Relaxed structures from a DFT study of the reaction O-H* + O-Hf(OH)3* → (O)2Hf(OH)2* + H2O (condensation; following O-H* + HfCl4 → O-HfCl3* + HCl and then O-HfCl3* + H2O → O-HfCl2(OH)* + HCl and then O-HfCl2(OH)* + H2O → O-HfCl(OH)2* + HCl and then O-HfCl(OH)2* + H2O → O-Hf(OH)3* + HCl; the grafted Hf is bonded to two O and one OH of the surface) on hydroxylated monoclinic HfO2(-111), with 2.3 terminal OH and 2.3 bridging OH per nm²

They can include metastable forms and reference structures, such as a clean host or a free molecule. Learned potentials proposed many of the starting structures, and made any amorphous part.

A slab (Cl2H12Hf37O79), relaxed in r2SCAN+rVV10 with the first 45 atoms held:
130
Lattice="11.8704 0 0 -4.9449 11.0328 0 0 0 25" pbc="T T F"
H 5.751 0.775 6.004
H 0.148 4.439 6
H 6.411 8.122 6.001
O 6.536 0.742 6.556
O 0.933 4.409 6.553
O 7.196 8.091 6.554
H 7.313 2.317 6.789
H 1.708 5.995 6.787
H -3.897 9.674 6.787
O 7.827 3.063 7.194
O 2.221 6.74 7.193
O -3.384 10.418 7.194
O 10.59 0.437 7.717
O 4.985 4.115 7.717
O -0.62 7.793 7.717
O 4.18 0.523 7.891
O -1.425 4.201 7.891
O 4.84 7.878 7.891
O 1.743 1.992 8.309
Hf 9.5 2.307 8.263
O 8.008 5.67 8.308
Hf 3.895 5.984 8.263
O 2.403 9.348 8.307
Hf -1.71 9.662 8.263
Hf 6.26 0.164 8.485
O 8.253 0.694 8.528
Hf 3.756 2.563 8.468
Hf 0.655 3.841 8.484
O 2.648 4.372 8.528
Hf -1.849 6.241 8.467
Hf 6.92 7.519 8.484
O -2.957 8.05 8.527
Hf 4.416 9.918 8.467
Hf 0.508 0.409 8.787
Hf 6.774 4.087 8.787
Hf 1.168 7.764 8.787
O 5.817 2.116 9.188
O 0.213 5.793 9.187
O 6.478 9.47 9.187
O -0.556 2.245 9.378
O 5.71 5.923 9.378
O 0.104 9.6 9.378
O 8.502 3.201 9.728
O 2.897 6.879 9.728
O -2.708 10.556 9.728
O 3.71 2.781 10.449
O -1.898 6.459 10.429
O 4.354 10.12 10.429
O 6.609 0.165 10.798
O 1.024 3.829 10.801
O 7.274 7.499 10.773
O 0.2 0.301 10.934
O 6.47 3.969 10.946
O 0.867 7.662 10.945
Hf 5.47 1.988 11.322
Hf -0.101 5.658 11.294
Hf 6.154 9.323 11.284
Hf -0.268 2.284 11.53
Hf 5.997 5.954 11.545
O 4.214 0.409 11.605
O -1.386 4.096 11.569
O 4.884 7.765 11.603
Hf 0.397 9.643 11.574
O 9.613 1.684 11.68
Hf 8.518 3.505 11.734
O 4.031 5.351 11.708
O -1.574 9.037 11.705
Hf -2.703 10.843 11.747
Hf 2.903 7.183 11.762
Hf 8.358 0.104 11.975
Hf 2.778 3.789 12.027
Hf -2.85 7.474 11.979
O 1.766 1.79 12.348
O 8.037 5.477 12.334
O 2.432 9.159 12.361
O 1.637 5.641 12.507
O -3.982 9.295 12.482
O 7.228 1.951 12.55
O -1.067 6.663 12.843
O 5.207 10.355 12.825
O 4.558 2.92 12.943
O -0.282 2.585 13.548
O 5.997 6.239 13.569
O 0.432 9.99 13.607
O 8.847 3.553 13.885
O 3.204 7.224 13.93
O -2.456 10.846 13.909
O 8.045 0.007 14.089
O 2.421 3.694 14.099
O -3.201 7.325 14.079
Hf 1.438 1.688 14.468
Hf 7.744 5.374 14.484
Hf 2.113 9.076 14.566
Hf 7.668 1.976 14.705
O 0.008 5.08 14.74
O 6.251 8.747 14.709
Hf 1.996 5.624 14.809
Hf -1.111 6.88 14.803
Hf -3.638 9.269 14.801
Hf 5.159 10.562 14.779
O 6.53 3.774 14.876
O 0.223 0.096 14.997
Hf 4.494 3.258 14.966
Hf -1.232 3.505 15.034
Hf 5.002 7.16 15.026
O 0.899 7.461 14.996
Hf -0.721 10.764 15.084
O 5.698 1.385 15.23
O 9.689 1.583 15.339
O -1.54 8.874 15.289
O 3.223 1.657 15.399
O 4.074 5.279 15.405
O -2.338 5.333 15.567
O 3.95 9.034 15.58
O 0.419 2.717 16.089
O 6.7 6.389 16.089
O 1.213 10.084 16.145
H 0.948 3.468 16.482
H 7.246 7.071 16.531
O 1.723 4.982 16.718
O 7.673 1.768 16.842
O -3.786 8.871 16.76
O 4.054 0.011 17.233
H 8.548 1.655 17.225
Hf 6.028 0.627 17.335
H 2.491 4.914 17.294
H 3.393 0.684 17.438
H 7.423 9.195 17.373
Cl 4.888 2.942 17.68
Cl 1.973 10.985 19.41

A slab (Cl2H12Hf37O79), relaxed in r2SCAN+rVV10 with the first 45 atoms held:
130
Lattice="11.8704 0 0 -4.9449 11.0328 0 0 0 25" pbc="T T F"
H 5.751 0.775 6.004
H 0.148 4.439 6
H 6.411 8.122 6.001
O 6.536 0.742 6.556
O 0.933 4.409 6.553
O 7.196 8.091 6.554
H 7.313 2.317 6.789
H 1.708 5.995 6.787
H -3.897 9.674 6.787
O 7.827 3.063 7.194
O 2.221 6.74 7.193
O -3.384 10.418 7.194
O 10.59 0.437 7.717
O 4.985 4.115 7.717
O -0.62 7.793 7.717
O 4.18 0.523 7.891
O -1.425 4.201 7.891
O 4.84 7.878 7.891
O 1.743 1.992 8.309
Hf 9.5 2.307 8.263
O 8.008 5.67 8.308
Hf 3.895 5.984 8.263
O 2.403 9.348 8.307
Hf -1.71 9.662 8.263
Hf 6.26 0.164 8.485
O 8.253 0.694 8.528
Hf 3.756 2.563 8.468
Hf 0.655 3.841 8.484
O 2.648 4.372 8.528
Hf -1.849 6.241 8.467
Hf 6.92 7.519 8.484
O -2.957 8.05 8.527
Hf 4.416 9.918 8.467
Hf 0.508 0.409 8.787
Hf 6.774 4.087 8.787
Hf 1.168 7.764 8.787
O 5.817 2.116 9.188
O 0.213 5.793 9.187
O 6.478 9.47 9.187
O -0.556 2.245 9.378
O 5.71 5.923 9.378
O 0.104 9.6 9.378
O 8.502 3.201 9.728
O 2.897 6.879 9.728
O -2.708 10.556 9.728
O 3.707 2.776 10.45
O -1.899 6.454 10.428
O 4.354 10.121 10.43
O 6.608 0.166 10.799
O 1.023 3.825 10.803
O 7.271 7.497 10.771
O 0.201 0.302 10.934
O 6.47 3.968 10.947
O 0.867 7.662 10.943
Hf 5.471 1.99 11.323
Hf -0.1 5.656 11.293
Hf 6.15 9.323 11.285
Hf -0.268 2.283 11.533
Hf 5.995 5.953 11.546
O 4.216 0.409 11.619
O -1.386 4.097 11.574
O 4.882 7.766 11.606
Hf 0.399 9.641 11.571
O 9.612 1.686 11.681
Hf 8.517 3.506 11.737
O 4.028 5.352 11.705
O -1.575 9.036 11.696
Hf -2.704 10.842 11.745
Hf 2.902 7.185 11.764
Hf 8.359 0.104 11.978
Hf 2.777 3.789 12.029
Hf -2.85 7.473 11.969
O 8.036 5.477 12.337
O 1.767 1.785 12.357
O 2.431 9.163 12.361
O 1.635 5.641 12.506
O -3.983 9.291 12.475
O 7.227 1.95 12.557
O -1.06 6.673 12.836
O 5.207 10.358 12.83
O 4.562 2.93 12.938
O -0.283 2.583 13.55
O 5.992 6.234 13.568
O 0.416 9.964 13.611
O 8.845 3.553 13.891
O 3.194 7.222 13.931
O -2.46 10.817 13.905
O 8.045 0.005 14.092
O 2.416 3.699 14.099
O -3.184 7.332 14.066
Hf 1.436 1.685 14.478
Hf 7.734 5.38 14.492
Hf 2.112 9.08 14.577
Hf 7.673 1.972 14.711
O 0 5.087 14.731
O 6.253 8.741 14.685
Hf 1.992 5.628 14.809
Hf -1.112 6.883 14.795
Hf -3.654 9.259 14.794
Hf 5.162 10.557 14.788
O 6.533 3.767 14.883
O 0.226 0.091 14.998
Hf 4.489 3.267 14.962
Hf -1.233 3.508 15.032
Hf 4.998 7.158 15.031
O 0.891 7.466 15.011
Hf -0.733 10.775 15.061
O 5.69 1.38 15.24
O 9.687 1.584 15.342
O 3.243 1.652 15.355
O 4.063 5.281 15.403
O -1.558 8.884 15.382
O -2.339 5.345 15.568
O 3.958 9.027 15.577
O 0.418 2.723 16.083
O 6.684 6.384 16.079
O 1.251 10.097 16.151
H 0.946 3.467 16.486
H 7.193 7.118 16.511
O 1.71 4.994 16.72
O 7.924 8.694 16.72
O 7.676 1.734 16.856
H 8.56 1.613 17.216
O -0.948 10.962 17.218
Hf 5.98 0.666 17.321
H 2.476 4.916 17.296
H -3.219 8.709 17.344
H -0.953 10.061 17.567
Cl 4.859 2.951 17.652
Cl 1.76 10.972 19.441

A slab (Cl2H12Hf37O79), relaxed in r2SCAN+rVV10 with the first 45 atoms held:
130
Lattice="11.8704 0 0 -4.9449 11.0328 0 0 0 25" pbc="T T F"
H 5.751 0.775 6.004
H 0.148 4.439 6
H 6.411 8.122 6.001
O 6.536 0.742 6.556
O 0.933 4.409 6.553
O 7.196 8.091 6.554
H 7.313 2.317 6.789
H 1.708 5.995 6.787
H -3.897 9.674 6.787
O 7.827 3.063 7.194
O 2.221 6.74 7.193
O -3.384 10.418 7.194
O 10.59 0.437 7.717
O 4.985 4.115 7.717
O -0.62 7.793 7.717
O 4.18 0.523 7.891
O -1.425 4.201 7.891
O 4.84 7.878 7.891
O 1.743 1.992 8.309
Hf 9.5 2.307 8.263
O 8.008 5.67 8.308
Hf 3.895 5.984 8.263
O 2.403 9.348 8.307
Hf -1.71 9.662 8.263
Hf 6.26 0.164 8.485
O 8.253 0.694 8.528
Hf 3.756 2.563 8.468
Hf 0.655 3.841 8.484
O 2.648 4.372 8.528
Hf -1.849 6.241 8.467
Hf 6.92 7.519 8.484
O -2.957 8.05 8.527
Hf 4.416 9.918 8.467
Hf 0.508 0.409 8.787
Hf 6.774 4.087 8.787
Hf 1.168 7.764 8.787
O 5.817 2.116 9.188
O 0.213 5.793 9.187
O 6.478 9.47 9.187
O -0.556 2.245 9.378
O 5.71 5.923 9.378
O 0.104 9.6 9.378
O 8.502 3.201 9.728
O 2.897 6.879 9.728
O -2.708 10.556 9.728
O 3.709 2.78 10.45
O -1.898 6.455 10.428
O 4.354 10.123 10.431
O 6.61 0.165 10.8
O 1.024 3.828 10.801
O 7.272 7.499 10.771
O 0.2 0.301 10.934
O 6.469 3.968 10.947
O 0.868 7.663 10.944
Hf 5.472 1.989 11.322
Hf -0.1 5.657 11.292
Hf 6.151 9.324 11.285
Hf -0.269 2.284 11.53
Hf 5.996 5.955 11.547
O 4.215 0.409 11.606
O -1.387 4.097 11.57
O 4.882 7.766 11.602
Hf 0.398 9.643 11.573
O 9.613 1.685 11.682
Hf 8.517 3.507 11.737
O 4.03 5.351 11.708
O -1.574 9.036 11.7
Hf -2.702 10.843 11.745
Hf 2.904 7.183 11.763
Hf 8.359 0.105 11.98
Hf 2.777 3.789 12.027
Hf -2.85 7.473 11.97
O 1.765 1.789 12.348
O 8.034 5.478 12.335
O 2.431 9.16 12.364
O 1.637 5.64 12.506
O -3.982 9.294 12.477
O 7.228 1.951 12.554
O -1.061 6.669 12.837
O 5.205 10.354 12.833
O 4.558 2.921 12.943
O -0.283 2.587 13.547
O 5.994 6.244 13.569
O 0.423 9.978 13.609
O 8.845 3.557 13.889
O 3.199 7.223 13.931
O -2.449 10.836 13.904
O 8.043 0.006 14.095
O 2.419 3.695 14.097
O -3.189 7.329 14.063
Hf 1.435 1.688 14.466
Hf 7.737 5.383 14.492
Hf 2.113 9.075 14.567
Hf 7.668 1.977 14.709
O 0.004 5.085 14.735
O 6.253 8.747 14.706
Hf 1.994 5.625 14.808
Hf -1.112 6.884 14.796
Hf -3.646 9.264 14.787
Hf 5.161 10.56 14.791
O 6.529 3.775 14.879
O 0.228 0.097 14.99
Hf 4.492 3.26 14.964
Hf -1.234 3.508 15.032
Hf 5.002 7.16 15.036
O 0.894 7.464 14.999
Hf -0.721 10.767 15.081
O 5.695 1.384 15.23
O 9.688 1.586 15.34
O -1.553 8.884 15.34
O 3.221 1.657 15.395
O 4.069 5.278 15.403
O -2.338 5.344 15.567
O 3.948 9.031 15.579
O 0.419 2.72 16.084
O 6.692 6.391 16.084
O 1.202 10.082 16.149
H 0.947 3.47 16.48
H 7.206 7.117 16.519
O 1.716 4.988 16.718
O -3.895 8.722 16.719
O 7.672 1.751 16.846
O 4.034 0.018 17.237
H 8.547 1.64 17.228
Hf 6.02 0.624 17.339
H 2.481 4.925 17.297
H -3.128 8.742 17.299
H 3.4 0.723 17.423
Cl 4.883 2.94 17.679
Cl 1.929 10.979 19.424

A slab (ClH13Hf37O80), relaxed in r2SCAN+rVV10 with the first 45 atoms held:
131
Lattice="11.8704 0 0 -4.9449 11.0328 0 0 0 27.5" pbc="T T F"
H 5.751 0.775 6.004
H 0.148 4.439 6
H 6.411 8.122 6.001
O 6.536 0.742 6.556
O 0.933 4.409 6.553
O 7.196 8.091 6.554
H 7.313 2.317 6.789
H 1.708 5.995 6.787
H -3.897 9.674 6.787
O 7.827 3.063 7.194
O 2.221 6.74 7.193
O -3.384 10.418 7.194
O 10.59 0.437 7.717
O 4.985 4.115 7.717
O -0.62 7.793 7.717
O 4.18 0.523 7.891
O -1.425 4.201 7.891
O 4.84 7.878 7.891
O 1.743 1.992 8.309
Hf 9.5 2.307 8.263
O 8.008 5.67 8.308
Hf 3.895 5.984 8.263
O 2.403 9.348 8.307
Hf -1.71 9.662 8.263
Hf 6.26 0.164 8.485
O 8.253 0.694 8.528
Hf 3.756 2.563 8.468
Hf 0.655 3.841 8.484
O 2.648 4.372 8.528
Hf -1.849 6.241 8.467
Hf 6.92 7.519 8.484
O -2.957 8.05 8.527
Hf 4.416 9.918 8.467
Hf 0.508 0.409 8.787
Hf 6.774 4.087 8.787
Hf 1.168 7.764 8.787
O 5.817 2.116 9.188
O 0.213 5.793 9.187
O 6.478 9.47 9.187
O -0.556 2.245 9.378
O 5.71 5.923 9.378
O 0.104 9.6 9.378
O 8.502 3.201 9.728
O 2.897 6.879 9.728
O -2.708 10.556 9.728
O -1.898 6.453 10.428
O 4.354 10.119 10.43
O 3.706 2.777 10.45
O 6.608 0.161 10.803
O 1.026 3.829 10.804
O 7.271 7.498 10.771
O 0.2 0.302 10.934
O 6.469 3.972 10.944
O 0.869 7.661 10.944
Hf 5.464 1.992 11.329
Hf -0.096 5.656 11.294
Hf 6.151 9.323 11.285
Hf -0.268 2.286 11.529
Hf 5.994 5.954 11.547
O 4.216 0.405 11.618
O -1.385 4.098 11.567
O 4.882 7.766 11.607
Hf 0.4 9.638 11.572
O 9.615 1.685 11.682
Hf 8.519 3.511 11.729
O 4.028 5.354 11.708
O -1.577 9.034 11.692
Hf -2.703 10.841 11.744
Hf 2.902 7.185 11.768
Hf 8.361 0.1 11.975
Hf 2.785 3.788 12.038
Hf -2.849 7.472 11.969
O 8.03 5.48 12.335
O 1.763 1.788 12.352
O 2.432 9.159 12.373
O 7.235 1.957 12.538
O 1.636 5.642 12.515
O -3.984 9.29 12.477
O -1.06 6.669 12.841
O 5.208 10.352 12.832
O 4.555 2.925 12.942
O -0.286 2.591 13.548
O 5.986 6.24 13.575
O 0.406 9.936 13.61
O 8.849 3.564 13.882
O 3.196 7.215 13.944
O -2.46 10.828 13.9
O 8.044 0.005 14.087
O 2.422 3.7 14.111
O -3.191 7.329 14.065
Hf 1.428 1.685 14.464
Hf 7.735 5.384 14.489
Hf 2.098 9.09 14.596
Hf 7.668 1.986 14.674
O 0.002 5.085 14.742
O 6.248 8.742 14.712
Hf 1.993 5.625 14.817
Hf -1.112 6.883 14.8
Hf -3.654 9.261 14.787
Hf 5.155 10.559 14.79
O 6.53 3.782 14.88
O 0.222 0.094 14.992
Hf 4.493 3.246 15.001
Hf -1.238 3.508 15.033
Hf 4.994 7.157 15.039
O 0.893 7.466 15.029
O 5.694 1.36 15.112
Hf -0.729 10.755 15.066
O 9.68 1.581 15.339
O 3.208 1.649 15.39
O -1.562 8.88 15.353
O 4.069 5.278 15.457
O -2.341 5.343 15.57
O 3.944 9.035 15.589
O 0.412 2.717 16.088
O 6.688 6.384 16.097
O 1.197 10.148 16.158
H 0.937 3.469 16.481
H 7.204 7.119 16.515
O 1.696 4.986 16.731
O -3.902 8.717 16.723
O 7.648 1.881 16.824
O 4.001 0.077 17.221
H 8.524 1.698 17.179
O 4.964 2.725 17.165
Hf 5.947 0.79 17.267
H 2.466 4.938 17.303
H -3.125 8.734 17.288
H 3.336 0.765 17.351
H 5.414 3.432 17.641
Cl 6.674 0.365 19.479

A slab (ClH13Hf37O80), relaxed in r2SCAN+rVV10 with the first 45 atoms held:
131
Lattice="11.8704 0 0 -4.9449 11.0328 0 0 0 27.5" pbc="T T F"
H 5.751 0.775 6.004
H 0.148 4.439 6
H 6.411 8.122 6.001
O 6.536 0.742 6.556
O 0.933 4.409 6.553
O 7.196 8.091 6.554
H 7.313 2.317 6.789
H 1.708 5.995 6.787
H -3.897 9.674 6.787
O 7.827 3.063 7.194
O 2.221 6.74 7.193
O -3.384 10.418 7.194
O 10.59 0.437 7.717
O 4.985 4.115 7.717
O -0.62 7.793 7.717
O 4.18 0.523 7.891
O -1.425 4.201 7.891
O 4.84 7.878 7.891
O 1.743 1.992 8.309
Hf 9.5 2.307 8.263
O 8.008 5.67 8.308
Hf 3.895 5.984 8.263
O 2.403 9.348 8.307
Hf -1.71 9.662 8.263
Hf 6.26 0.164 8.485
O 8.253 0.694 8.528
Hf 3.756 2.563 8.468
Hf 0.655 3.841 8.484
O 2.648 4.372 8.528
Hf -1.849 6.241 8.467
Hf 6.92 7.519 8.484
O -2.957 8.05 8.527
Hf 4.416 9.918 8.467
Hf 0.508 0.409 8.787
Hf 6.774 4.087 8.787
Hf 1.168 7.764 8.787
O 5.817 2.116 9.188
O 0.213 5.793 9.187
O 6.478 9.47 9.187
O -0.556 2.245 9.378
O 5.71 5.923 9.378
O 0.104 9.6 9.378
O 8.502 3.201 9.728
O 2.897 6.879 9.728
O -2.708 10.556 9.728
O -1.897 6.451 10.427
O 4.354 10.121 10.429
O 3.706 2.784 10.452
O 6.608 0.163 10.803
O 1.029 3.829 10.807
O 7.27 7.497 10.769
O 0.202 0.302 10.934
O 6.468 3.972 10.945
O 0.87 7.661 10.944
Hf 5.462 1.994 11.33
Hf -0.092 5.654 11.291
Hf 6.15 9.322 11.284
Hf -0.267 2.286 11.528
Hf 5.993 5.955 11.547
O 4.216 0.405 11.615
O -1.383 4.097 11.567
O 4.88 7.767 11.604
Hf 0.401 9.639 11.572
O 9.617 1.686 11.684
Hf 8.518 3.511 11.728
O 4.028 5.355 11.716
O -1.576 9.032 11.693
Hf -2.702 10.839 11.743
Hf 2.9 7.186 11.77
Hf 8.36 0.101 11.975
Hf 2.785 3.79 12.049
Hf -2.851 7.471 11.964
O 8.031 5.479 12.333
O 1.767 1.787 12.352
O 2.433 9.161 12.371
O 7.235 1.958 12.539
O 1.635 5.643 12.519
O -3.985 9.289 12.474
O -1.06 6.665 12.834
O 5.209 10.352 12.831
O 4.548 2.921 12.946
O -0.279 2.593 13.549
O 5.998 6.257 13.571
O 0.41 9.942 13.609
O 8.856 3.565 13.88
O 3.193 7.227 13.949
O -2.458 10.822 13.896
O 8.048 0.008 14.088
O 2.406 3.696 14.132
O -3.188 7.33 14.059
Hf 1.438 1.677 14.457
Hf 7.734 5.386 14.487
Hf 2.1 9.094 14.598
Hf 7.673 1.986 14.677
O 6.249 8.743 14.712
O 0.003 5.09 14.762
Hf 2.009 5.634 14.83
Hf -1.113 6.886 14.787
Hf -3.653 9.26 14.785
Hf 5.159 10.559 14.789
O 6.538 3.78 14.869
O 0.226 0.095 14.994
Hf 4.5 3.245 15.009
Hf -1.237 3.511 15.024
Hf 4.996 7.157 15.042
O 0.888 7.471 15.025
O 5.7 1.36 15.123
Hf -0.726 10.753 15.071
O 9.692 1.586 15.339
O 3.211 1.636 15.385
O 4.091 5.26 15.396
O -1.562 8.878 15.352
O -2.34 5.347 15.572
O 3.947 9.041 15.59
O 0.424 2.719 16.1
O 6.69 6.385 16.095
O 1.198 10.145 16.161
H 0.979 3.427 16.492
H 7.206 7.119 16.516
O -3.901 8.717 16.721
O 7.667 1.853 16.823
O 1.821 5.186 16.791
O 4.004 0.06 17.223
H 8.549 1.667 17.159
O 4.965 2.706 17.158
Hf 5.95 0.793 17.272
H 1.103 5.513 17.338
H -3.122 8.74 17.285
H 3.342 0.751 17.357
H 5.205 3.424 17.752
Cl 6.652 0.372 19.493

A slab (ClH13Hf37O80), relaxed in r2SCAN+rVV10 with the first 45 atoms held:
131
Lattice="11.8704 0 0 -4.9449 11.0328 0 0 0 27.5" pbc="T T F"
H 5.751 0.775 6.004
H 0.148 4.439 6
H 6.411 8.122 6.001
O 6.536 0.742 6.556
O 0.933 4.409 6.553
O 7.196 8.091 6.554
H 7.313 2.317 6.789
H 1.708 5.995 6.787
H -3.897 9.674 6.787
O 7.827 3.063 7.194
O 2.221 6.74 7.193
O -3.384 10.418 7.194
O 10.59 0.437 7.717
O 4.985 4.115 7.717
O -0.62 7.793 7.717
O 4.18 0.523 7.891
O -1.425 4.201 7.891
O 4.84 7.878 7.891
O 1.743 1.992 8.309
Hf 9.5 2.307 8.263
O 8.008 5.67 8.308
Hf 3.895 5.984 8.263
O 2.403 9.348 8.307
Hf -1.71 9.662 8.263
Hf 6.26 0.164 8.485
O 8.253 0.694 8.528
Hf 3.756 2.563 8.468
Hf 0.655 3.841 8.484
O 2.648 4.372 8.528
Hf -1.849 6.241 8.467
Hf 6.92 7.519 8.484
O -2.957 8.05 8.527
Hf 4.416 9.918 8.467
Hf 0.508 0.409 8.787
Hf 6.774 4.087 8.787
Hf 1.168 7.764 8.787
O 5.817 2.116 9.188
O 0.213 5.793 9.187
O 6.478 9.47 9.187
O -0.556 2.245 9.378
O 5.71 5.923 9.378
O 0.104 9.6 9.378
O 8.502 3.201 9.728
O 2.897 6.879 9.728
O -2.708 10.556 9.728
O 3.714 2.794 10.449
O -1.896 6.472 10.431
O 4.359 10.131 10.427
O 6.612 0.16 10.806
O 1.031 3.837 10.799
O 7.278 7.498 10.77
O 0.198 0.303 10.94
O 6.474 3.977 10.946
O 0.868 7.663 10.946
Hf 5.465 1.992 11.329
Hf -0.098 5.66 11.29
Hf 6.156 9.318 11.28
Hf -0.261 2.292 11.527
O -1.39 4.099 11.534
Hf 5.996 5.962 11.542
O 4.214 0.409 11.593
O 4.876 7.762 11.566
Hf 0.396 9.644 11.579
O 9.628 1.676 11.717
Hf 8.523 3.509 11.725
O 4.037 5.357 11.726
O -1.575 9.036 11.706
Hf -2.706 10.843 11.746
Hf 2.901 7.187 11.768
Hf 8.36 0.093 11.975
Hf 2.787 3.796 12.035
Hf -2.852 7.482 11.987
O 1.777 1.8 12.34
O 8.037 5.484 12.333
O 2.424 9.156 12.378
O 7.237 1.96 12.537
O 1.634 5.643 12.518
O -3.988 9.29 12.477
O -1.071 6.654 12.848
O 5.166 10.259 12.843
O 4.563 2.923 12.945
O -0.246 2.679 13.526
O 6.028 6.33 13.569
O 0.412 9.977 13.616
O 8.861 3.574 13.873
O 3.223 7.207 13.937
O -2.418 10.837 13.883
O 8.047 0.02 14.088
O 2.454 3.718 14.118
O -3.193 7.349 14.106
Hf 1.449 1.704 14.445
Hf 7.767 5.395 14.463
Hf 2.099 9.102 14.594
O 0.178 0.149 14.719
Hf 7.679 1.996 14.669
O 0.025 5.096 14.78
Hf 2.009 5.634 14.827
Hf -1.101 6.879 14.805
Hf -3.62 9.336 14.818
Hf 5.155 10.567 14.785
O 6.542 3.798 14.862
O 6.3 8.763 14.931
Hf 4.503 3.248 15.001
Hf -1.22 3.513 15.03
Hf 4.999 7.175 15.041
O 0.912 7.474 15.015
Hf -0.729 10.751 15.1
O 5.703 1.391 15.151
O 9.7 1.588 15.321
O -1.525 8.848 15.335
O 3.224 1.648 15.391
O 4.091 5.295 15.494
O -2.333 5.329 15.571
O 3.929 9.03 15.578
O 0.423 2.7 16.081
O 6.67 6.31 16.116
O 1.225 10.165 16.163
H 0.95 3.439 16.489
O 1.716 4.993 16.745
O -3.553 9.885 16.725
O 7.691 1.876 16.819
H 6.475 5.629 16.767
H 8.576 1.687 17.146
O 4.99 2.728 17.174
O 4.05 0.045 17.252
Hf 5.974 0.81 17.274
H 2.492 4.968 17.309
H -2.848 9.554 17.287
H 3.311 0.649 17.399
H 5.02 3.35 17.904
Cl 6.671 0.444 19.511

A slab (ClH13Hf37O80), relaxed in r2SCAN+rVV10 with the first 45 atoms held:
131
Lattice="11.8704 0 0 -4.9449 11.0328 0 0 0 27.5" pbc="T T F"
H 5.751 0.775 6.004
H 0.148 4.439 6
H 6.411 8.122 6.001
O 6.536 0.742 6.556
O 0.933 4.409 6.553
O 7.196 8.091 6.554
H 7.313 2.317 6.789
H 1.708 5.995 6.787
H -3.897 9.674 6.787
O 7.827 3.063 7.194
O 2.221 6.74 7.193
O -3.384 10.418 7.194
O 10.59 0.437 7.717
O 4.985 4.115 7.717
O -0.62 7.793 7.717
O 4.18 0.523 7.891
O -1.425 4.201 7.891
O 4.84 7.878 7.891
O 1.743 1.992 8.309
Hf 9.5 2.307 8.263
O 8.008 5.67 8.308
Hf 3.895 5.984 8.263
O 2.403 9.348 8.307
Hf -1.71 9.662 8.263
Hf 6.26 0.164 8.485
O 8.253 0.694 8.528
Hf 3.756 2.563 8.468
Hf 0.655 3.841 8.484
O 2.648 4.372 8.528
Hf -1.849 6.241 8.467
Hf 6.92 7.519 8.484
O -2.957 8.05 8.527
Hf 4.416 9.918 8.467
Hf 0.508 0.409 8.787
Hf 6.774 4.087 8.787
Hf 1.168 7.764 8.787
O 5.817 2.116 9.188
O 0.213 5.793 9.187
O 6.478 9.47 9.187
O -0.556 2.245 9.378
O 5.71 5.923 9.378
O 0.104 9.6 9.378
O 8.502 3.201 9.728
O 2.897 6.879 9.728
O -2.708 10.556 9.728
O 3.709 2.779 10.449
O -1.898 6.454 10.428
O 4.355 10.123 10.43
O 6.61 0.165 10.799
O 1.023 3.828 10.801
O 7.272 7.499 10.772
O 0.2 0.301 10.934
O 6.469 3.968 10.946
O 0.868 7.662 10.944
Hf 5.472 1.988 11.321
Hf -0.1 5.657 11.292
Hf 6.151 9.324 11.285
Hf -0.27 2.284 11.53
Hf 5.996 5.954 11.546
O 4.216 0.409 11.607
O -1.387 4.096 11.572
O 4.883 7.766 11.603
Hf 0.398 9.642 11.574
O 9.613 1.684 11.683
Hf 8.516 3.505 11.737
O 4.03 5.352 11.709
O -1.575 9.036 11.699
Hf -2.701 10.843 11.746
Hf 2.903 7.185 11.764
Hf 8.358 0.103 11.98
Hf 2.777 3.79 12.025
Hf -2.849 7.472 11.97
O 1.765 1.789 12.348
O 8.034 5.477 12.335
O 2.432 9.161 12.362
O 1.636 5.641 12.507
O -3.981 9.295 12.478
O 7.226 1.951 12.553
O -1.061 6.667 12.836
O 5.206 10.354 12.832
O 4.558 2.924 12.94
O -0.285 2.584 13.548
O 5.993 6.243 13.569
O 0.42 9.972 13.609
O 8.842 3.554 13.891
O 3.199 7.224 13.932
O -2.446 10.839 13.906
O 8.044 0.006 14.094
O 2.418 3.695 14.096
O -3.19 7.328 14.063
Hf 1.436 1.687 14.466
Hf 7.737 5.383 14.491
Hf 2.107 9.079 14.574
Hf 7.657 1.974 14.71
O 0.003 5.083 14.74
O 6.255 8.747 14.71
Hf 1.994 5.625 14.805
Hf -1.112 6.884 14.795
Hf -3.642 9.266 14.784
Hf 5.161 10.559 14.789
O 6.529 3.778 14.884
O 0.228 0.097 14.99
Hf 4.493 3.255 14.96
Hf -1.237 3.505 15.03
Hf 5.001 7.16 15.033
O 0.894 7.46 15.003
Hf -0.713 10.773 15.089
O 5.687 1.389 15.213
O 9.687 1.584 15.349
O -1.554 8.881 15.339
O 3.216 1.661 15.405
O 4.068 5.278 15.405
O -2.339 5.343 15.569
O 3.948 9.032 15.585
O 0.417 2.72 16.087
O 6.691 6.393 16.086
O 1.197 10.079 16.145
H 0.946 3.471 16.476
H 7.207 7.122 16.512
O 1.721 4.987 16.721
O -3.892 8.728 16.722
O 7.673 1.738 16.849
O 4.022 0.012 17.237
H 8.568 1.62 17.182
H 2.505 4.904 17.272
H -3.107 8.744 17.277
Hf 6.023 0.619 17.376
H 3.395 0.728 17.403
Cl 4.888 2.942 17.694
O 6.642 0.045 19.083
H 1.981 10.638 19.879
